Relaxed structures: Fd-3m MgIn2S4(100) on Fm-3m LiBr(100)

1 cell of MgIn2S4(100) on 4 of LiBr(100), with [01-1] along [011]; the film is strained by +1.1% and +1.1% in the plane and −1.5% along its normal. The learned potential PET-MAD placed the film on the substrate, for up to three pairs of terminations. DFT then relaxed up to 6 Å on each side of the interface, with the rest of the substrate held and the rest of the film rigid, and the same atoms of each slab alone.

The interface (28 Br, 14 In, 28 Li, 7 Mg and 28 S atoms), relaxed in r2SCAN+rVV10:
105
Lattice="7.6956 0 0 0 7.6956 0 0 0 51.2" pbc="T T F"
Br 1.925 1.92 6.526
Br 5.773 1.92 6.526
Br 1.925 5.768 6.526
Br 5.773 5.768 6.526
Li 0.002 0.001 6.76
Li 3.85 0.001 6.76
Li 0.002 3.849 6.76
Li 3.85 3.849 6.76
Li 1.936 1.931 9.239
Li 5.784 1.931 9.239
Li 1.936 5.779 9.239
Li 5.784 5.779 9.239
Br 0.002 3.845 9.323
Br 3.849 3.845 9.323
Br 0.002 7.692 9.323
Br 3.849 7.692 9.323
Li 0 0 12.006
Li 3.848 0 12.006
Br 1.924 1.924 12.006
Br 5.772 1.924 12.006
Li 0 3.848 12.006
Li 3.848 3.848 12.006
Br 1.924 5.772 12.006
Br 5.772 5.772 12.006
Br 0 0 14.726
Br 3.848 0 14.726
Li 1.924 1.924 14.726
Li 5.772 1.924 14.726
Br 0 3.848 14.726
Br 3.848 3.848 14.726
Li 1.924 5.772 14.726
Li 5.772 5.772 14.726
Li 0 0 17.447
Li 3.848 0 17.447
Br 1.924 1.924 17.447
Br 5.772 1.924 17.447
Li 0 3.848 17.447
Li 3.848 3.848 17.447
Br 1.924 5.772 17.447
Br 5.772 5.772 17.447
Br 7.691 0.006 20.128
Br 3.848 3.849 20.121
Li 5.766 5.779 20.1
Br 3.847 0.009 20.163
Li 1.929 1.922 20.197
Li 5.763 1.921 20.249
Br 0 3.847 20.182
Li 1.928 5.786 20.229
Li 3.779 3.796 22.647
Li 0.067 0.088 22.661
Br 5.756 1.913 22.91
Br 1.935 5.802 22.864
Br 5.748 5.782 22.873
Li 3.824 0.048 23.034
Br 1.937 1.932 23.008
Li 0.058 3.837 22.962
S 7.532 4.042 25.474
S 4.069 7.177 25.728
In 5.851 5.628 25.854
Mg 1.082 3.909 27.463
In 4.014 0.035 28.186
S 5.931 1.772 28.196
S 1.965 1.795 28.369
S 5.93 5.835 28.471
S 1.903 5.987 28.454
In 7.682 0.062 28.706
Mg 5.856 3.683 29.74
S 3.837 0.014 30.887
In 2.076 1.934 31.024
In 2.045 5.791 31.035
S 0.24 3.827 31.07
S 3.812 3.857 31.08
S 0.261 0.028 31.186
Mg 5.837 7.689 32.37
S 1.998 2.044 33.648
S 5.847 2.045 33.741
In 0.062 3.842 33.694
In 3.907 3.841 33.695
S 1.972 5.637 33.651
S 5.819 5.636 33.738
Mg 1.99 7.69 35.021
In 5.84 1.917 36.346
S 4.041 3.826 36.299
S 7.633 3.857 36.301
In 5.835 5.763 36.343
S 7.631 0.007 36.388
S 4.043 7.676 36.391
Mg 1.989 3.841 37.67
S 2.038 1.707 38.819
S 5.855 5.859 38.949
S 5.814 1.726 38.952
In 0.096 7.627 38.996
In 3.937 7.587 39.006
S 2.02 5.837 39.173
Mg 5.619 3.807 40.259
In 2.071 1.981 41.288
S 0.127 3.743 41.437
S 0.275 0.112 41.566
S 3.81 0.026 41.677
S 3.765 3.728 41.876
In 2.021 5.692 41.882
Mg 5.904 1.015 42.626
In 7.606 3.792 43.959
S 1.386 5.602 44.312
S 6.3 2.026 44.734

The strained slab of Fd-3m MgIn2S4(100) alone (14 In, 7 Mg and 28 S atoms), relaxed in r2SCAN+rVV10:
49
Lattice="7.6956 0 0 0 7.6956 0 0 0 33.6" pbc="T T F"
S 7.648 4.302 7.071
S 4.104 7.11 7.497
In 5.903 5.631 7.824
Mg 1.049 3.927 9.133
In 3.989 0.029 9.931
S 5.943 1.77 9.959
S 1.962 1.827 10.133
S 1.884 5.981 10.241
S 5.933 5.83 10.363
In 0.005 0.079 10.504
Mg 5.876 3.637 11.553
S 3.844 0.031 12.651
In 2.091 1.949 12.805
In 2.055 5.802 12.818
S 0.256 3.828 12.87
S 3.824 3.865 12.867
S 0.275 0.045 12.982
Mg 5.845 7.694 14.153
S 2.006 2.049 15.431
S 1.981 5.643 15.434
S 5.856 2.05 15.524
In 0.071 3.847 15.477
In 3.916 3.846 15.478
S 5.828 5.641 15.521
Mg 1.999 7.695 16.804
In 5.848 1.922 18.129
S 4.05 3.831 18.082
S 7.641 3.862 18.084
In 5.843 5.768 18.127
S 7.64 0.012 18.171
S 4.051 7.681 18.174
Mg 1.998 3.846 19.453
S 2.046 1.712 20.602
S 5.823 1.731 20.735
S 5.863 5.864 20.732
In 0.105 7.633 20.779
In 3.946 7.592 20.789
S 2.029 5.843 20.956
Mg 5.627 3.812 22.042
In 2.08 1.986 23.071
S 0.136 3.748 23.22
S 0.284 0.117 23.349
S 3.819 0.031 23.46
S 3.774 3.734 23.659
In 2.03 5.697 23.665
Mg 5.913 1.02 24.409
In 7.615 3.797 25.742
S 1.395 5.607 26.095
S 6.309 2.031 26.517
